Relaxed surfaces of La2Cu3In5 (Ibam)

Miller indices refer to the conventional cell with roughly a = 11.3 Å, b = 12.8 Å, c = 6.4 Å. A slab's termination, or an adsorbate's site, needn't be the most stable one. Unless it was free, the lattice is the bulk crystal's, which may come from another functional.

A (101) slab with CuIn9La6 beyond the crystal's formula (Cu22In44La20), relaxed in r2SCAN:
86
Lattice="12.7653 0 0 0 12.8277 0 0 0 27.9182" pbc="T T F"
In 6.123 1.401 7.948
In 10.733 2.965 8.292
In 3.99 3.358 8.325
In 10.786 9.715 8.507
In 1.357 1.67 8.639
La 7.527 4.547 8.607
La 7.519 11.256 8.63
La 0.941 4.939 8.708
La 1.077 11.206 8.703
In 10.653 12.768 8.658
Cu 3.795 0.58 8.869
In 8.451 7.859 8.865
Cu 8.508 1.511 9.07
In 4.458 11.267 10.227
Cu 4.38 4.82 10.48
In 10.852 5.057 10.454
Cu 10.896 11.177 10.822
Cu 2.375 0.226 10.889
In 2.437 9.333 10.987
In 2.388 3.146 11.053
Cu 8.741 6.457 11.124
In 8.877 3.059 11.211
In 2.455 6.431 11.192
La 5.705 8.08 11.248
In 8.812 9.629 11.21
La 5.629 1.551 11.287
La 11.955 8.078 11.284
In 8.855 12.786 11.305
La 12.052 1.638 11.379
In 6.623 4.959 11.704
Cu 6.639 11.189 11.713
Cu 0.338 4.874 11.752
In 0.461 11.401 11.822
In 2.905 1.388 13.263
Cu 2.872 7.998 13.302
Cu 9.246 1.581 13.383
In 9.271 7.754 13.376
La 3.883 11.108 13.796
La 4.027 4.714 13.915
Cu 0.806 0.011 13.959
In 7.188 3.166 13.959
In 0.806 3.37 13.959
La 10.35 4.714 14.004
Cu 7.188 6.223 13.959
In 0.806 6.381 13.959
In 0.806 9.485 13.959
In 7.188 9.74 13.959
In 7.188 12.74 13.959
La 10.494 11.108 14.122
Cu 5.131 1.581 14.535
In 5.106 7.754 14.543
Cu 11.504 7.998 14.617
In 11.472 1.388 14.655
In 1.15 11.401 16.096
Cu 1.273 4.874 16.166
In 7.754 4.959 16.215
Cu 7.737 11.189 16.205
La 2.324 1.638 16.539
La 8.748 1.551 16.632
La 2.422 8.078 16.634
In 5.521 12.786 16.613
In 5.5 3.059 16.707
In 11.921 6.431 16.726
La 8.672 8.08 16.67
In 5.565 9.629 16.709
Cu 5.636 6.457 16.794
In 11.989 3.146 16.866
In 11.939 9.333 16.931
Cu 12.001 0.226 17.029
Cu 3.48 11.177 17.097
Cu 9.997 4.82 17.438
In 3.525 5.057 17.464
In 9.919 11.267 17.691
Cu 5.869 1.511 18.849
Cu 10.582 0.58 19.049
In 5.926 7.859 19.053
La 0.67 4.939 19.21
La 0.534 11.206 19.215
In 0.254 1.67 19.279
La 6.849 4.547 19.311
La 6.858 11.256 19.288
In 3.724 12.768 19.261
In 3.591 9.715 19.411
In 3.644 2.965 19.626
In 10.387 3.358 19.593
In 8.253 1.401 19.971

A (101) slab with Cu2In6La4 beyond the crystal's formula (Cu32In56La24), relaxed in r2SCAN:
112
Lattice="9.0485 0 0 0.0882 18.0968 0 0 0 30.8647" pbc="T T F"
In 1.635 5.212 7.955
In 2.304 14.105 8.085
Cu 6.394 9.211 8.294
In 7.86 4.54 8.373
In 3.793 9.576 8.354
In 8.509 13.922 8.464
La 4.916 6.295 8.618
In 8.284 7.482 8.576
In 6.348 11.803 8.579
La 5.359 15.061 8.638
Cu 1.856 7.703 8.664
La 0.61 10.701 8.663
La 0.644 1.758 8.807
In 8.328 16.814 8.977
Cu 3.761 12.189 9.111
Cu 3.213 3.619 9.384
In 3.06 16.932 10.221
Cu 7.722 3.438 10.738
Cu 7.763 12.649 10.778
In 3.09 7.943 10.924
Cu 0.46 8.258 10.882
In 2.951 1.617 11.101
In 5.176 3.897 11.145
In 7.435 6.113 11.121
La 6.234 9.421 11.174
In 2.946 10.798 11.217
Cu 0.654 17.382 11.181
La 6.179 0.444 11.293
In 5.151 12.983 11.283
In 7.408 15.217 11.287
La 1.665 4.96 11.412
La 1.677 14.06 11.442
Cu 4.77 15.646 11.815
Cu 4.906 6.45 11.901
In 0.07 10.755 11.933
In 0.084 1.732 12.042
Cu 4.209 2.546 13.231
In 9.054 7.26 13.335
Cu 4.249 11.652 13.36
In 9.051 16.235 13.481
La 2.913 17.623 13.905
La 7.413 4.02 13.985
In 6.21 7.286 14.045
In 4.02 14.22 14.034
In 6.197 16.367 14.047
In 1.758 2.893 14.126
In 3.998 5.082 14.055
In 1.72 11.871 14.077
La 7.458 13.031 14.094
La 2.91 8.538 14.164
Cu 8.368 0.587 14.292
Cu 8.508 9.717 14.286
In 5.935 10.143 14.493
In 5.842 1.165 14.582
Cu 1.376 5.484 14.677
Cu 1.435 14.458 14.68
Cu 5.429 5.923 16.184
Cu 5.487 14.897 16.188
In 0.933 1.119 16.283
In 0.929 10.238 16.371
Cu 7.456 1.697 16.573
Cu 7.404 10.664 16.579
La 3.953 11.843 16.701
In 5.105 17.488 16.739
In 0.666 4.014 16.818
In 2.844 6.161 16.83
La 8.454 7.35 16.771
In 5.143 8.51 16.788
In 0.654 13.095 16.82
In 2.865 15.299 16.81
La 8.499 16.361 16.88
La 3.95 2.759 16.96
In 6.861 4.146 17.383
Cu 2.614 8.729 17.505
In 6.858 13.122 17.53
Cu 2.654 17.835 17.633
In 6.692 0.552 18.823
In 6.793 9.626 18.932
Cu 1.957 13.931 18.963
Cu 2.094 4.735 19.05
La 5.186 6.321 19.423
La 5.198 15.421 19.452
La 0.596 1.841 19.572
In 8.504 5.164 19.578
In 1.713 7.399 19.582
In 3.917 9.583 19.647
Cu 6.209 2.999 19.684
La 0.63 10.96 19.691
In 8.477 14.269 19.743
In 1.687 16.484 19.72
In 3.825 0.667 19.763
In 3.774 12.439 19.941
Cu 6.403 12.123 19.982
Cu 8.149 7.732 20.087
Cu 8.19 16.943 20.126
In 3.804 3.449 20.644
Cu 3.65 16.762 21.48
Cu 3.103 8.192 21.754
In 7.584 3.567 21.888
La 6.131 0.526 22.057
La 1.505 5.32 22.226
La 6.254 9.68 22.202
Cu 5.007 12.679 22.2
La 1.948 14.086 22.246
In 0.515 8.579 22.286
In 7.628 12.899 22.289
In 7.403 6.46 22.4
In 3.071 10.805 22.51
In 8.052 15.841 22.492
Cu 0.47 11.17 22.571
In 4.56 6.276 22.779
In 5.228 15.169 22.91

A (101) slab with Cu2In14La8 beyond the crystal's formula (Cu20In44La20), relaxed in r2SCAN:
84
Lattice="12.7653 0 0 0 12.8277 0 0 0 27.9182" pbc="T T F"
In 5.717 1.151 8.131
In 10.393 2.928 8.277
In 4.17 3.654 8.345
In 10.654 9.705 8.49
In 10.446 0.005 8.62
La 7.426 4.543 8.592
La 7.467 11.213 8.594
La 0.883 4.428 8.68
La 0.753 11.376 8.735
In 2.536 1.316 8.934
In 8.381 7.844 8.866
Cu 8.207 1.453 9.095
In 4.445 11.515 10.183
In 10.82 5.04 10.403
Cu 4.436 4.947 10.616
Cu 10.864 11.23 10.745
In 2.425 9.472 10.886
In 8.849 3.041 11.15
In 2.358 6.454 11.054
La 12.128 1.653 11.246
In 2.482 3.241 11.201
Cu 8.824 6.565 11.16
La 5.643 8.145 11.203
In 8.808 9.638 11.209
Cu 2.407 0.063 11.276
La 11.97 8.083 11.252
In 8.799 12.785 11.29
La 5.635 1.663 11.408
Cu 0.314 4.846 11.707
In 6.716 5.07 11.741
Cu 6.608 11.178 11.714
In 0.351 11.387 11.908
Cu 2.845 8.02 13.154
Cu 9.164 1.603 13.315
In 2.968 1.468 13.42
In 9.35 7.828 13.421
La 3.886 11.139 13.763
La 10.328 4.763 13.947
Cu 0.806 0.116 13.959
In 7.188 3.245 13.959
In 0.806 3.4 13.959
La 4.049 4.763 13.971
In 0.806 6.387 13.959
Cu 7.188 6.407 13.959
In 0.806 9.452 13.959
In 7.188 9.725 13.959
In 7.188 12.719 13.959
La 10.491 11.139 14.155
In 11.409 1.468 14.498
In 5.027 7.828 14.497
Cu 5.213 1.603 14.603
Cu 11.531 8.02 14.764
In 1.26 11.387 16.01
Cu 1.297 4.846 16.211
In 7.661 5.07 16.177
Cu 7.769 11.178 16.205
La 8.742 1.663 16.511
Cu 11.969 0.063 16.643
In 5.578 12.785 16.629
La 2.248 1.653 16.673
In 11.895 3.241 16.718
La 2.407 8.083 16.667
La 8.733 8.145 16.715
In 5.569 9.638 16.709
In 5.528 3.041 16.769
Cu 5.553 6.565 16.758
In 12.018 6.454 16.864
In 11.952 9.472 17.032
Cu 3.512 11.23 17.173
Cu 9.941 4.947 17.302
In 3.557 5.04 17.515
In 9.932 11.515 17.735
Cu 6.169 1.453 18.824
In 11.841 1.316 18.984
In 5.995 7.844 19.052
La 0.729 4.428 19.239
La 0.858 11.376 19.184
In 3.931 0.005 19.299
La 6.95 4.543 19.326
La 6.91 11.213 19.324
In 3.723 9.705 19.429
In 3.983 2.928 19.641
In 10.206 3.654 19.573
In 8.659 1.151 19.787

A (101) slab with Cu2In4La4 beyond the crystal's formula (Cu26In44La20), relaxed in r2SCAN:
90
Lattice="12.7653 0 0 0 12.8277 0 0 0 28.0919" pbc="T T F"
In 12.429 8.189 8.009
In 3.986 9.523 8.311
Cu 6.018 7.92 8.363
In 10.462 10.333 8.367
In 4.235 3.157 8.597
In 4.045 6.211 8.61
La 0.817 4.991 8.692
In 8.534 8.102 8.659
La 7.066 11.133 8.745
La 1.115 11.165 8.68
In 1.547 1.704 8.819
La 7.32 4.948 8.795
Cu 10.579 6.59 8.904
Cu 3.897 0.516 9.04
Cu 1.995 7.89 9.102
In 10.803 4.705 10.561
In 4.442 11.396 10.683
Cu 10.882 11.254 10.759
Cu 4.569 4.703 10.852
In 8.746 2.848 11.032
Cu 8.887 6.608 11.016
Cu 2.359 0.236 11.064
In 2.425 3.185 11.221
In 2.448 9.387 11.23
In 8.842 9.583 11.201
In 8.793 12.745 11.235
In 2.467 6.316 11.326
La 5.683 8.034 11.287
La 5.626 1.623 11.361
La 12.027 1.596 11.365
La 11.957 7.925 11.353
Cu 6.733 11.161 11.844
Cu 0.296 4.736 11.864
In 6.896 5.006 11.936
In 0.401 11.401 11.871
In 2.948 1.331 13.424
Cu 9.213 1.497 13.367
In 9.338 7.763 13.41
Cu 2.842 7.928 13.402
In 7.188 3.034 14.046
In 0.806 3.24 14.046
La 10.271 4.652 13.976
In 0.806 6.29 14.046
Cu 7.188 6.491 14.046
In 0.806 9.483 14.046
In 7.188 9.672 14.046
La 10.454 11.092 14.027
In 7.188 12.682 14.046
Cu 0.806 12.797 14.046
La 4.106 4.652 14.115
La 3.923 11.092 14.065
In 11.428 1.331 14.668
Cu 5.163 1.497 14.725
In 5.039 7.763 14.681
Cu 11.534 7.928 14.69
Cu 1.315 4.736 16.228
In 7.481 5.006 16.156
Cu 7.644 11.161 16.248
In 1.21 11.401 16.221
La 2.349 1.596 16.727
La 8.751 1.623 16.731
La 2.42 7.925 16.739
In 11.91 6.316 16.766
La 8.693 8.034 16.805
In 11.952 3.185 16.871
In 11.928 9.387 16.862
In 5.534 9.583 16.891
In 5.583 12.745 16.857
Cu 12.017 0.236 17.028
In 5.631 2.848 17.06
Cu 5.49 6.608 17.076
Cu 9.808 4.703 17.24
Cu 3.495 11.254 17.333
In 9.935 11.396 17.408
In 3.574 4.705 17.531
Cu 12.382 7.89 18.99
Cu 10.479 0.516 19.052
Cu 3.797 6.59 19.188
In 0.065 1.704 19.273
La 7.056 4.948 19.297
La 7.311 11.133 19.347
La 0.794 4.991 19.4
In 5.842 8.102 19.433
La 0.496 11.165 19.411
In 10.141 3.157 19.495
In 10.332 6.211 19.482
Cu 8.358 7.92 19.728
In 3.914 10.333 19.725
In 10.391 9.523 19.781
In 1.948 8.189 20.083
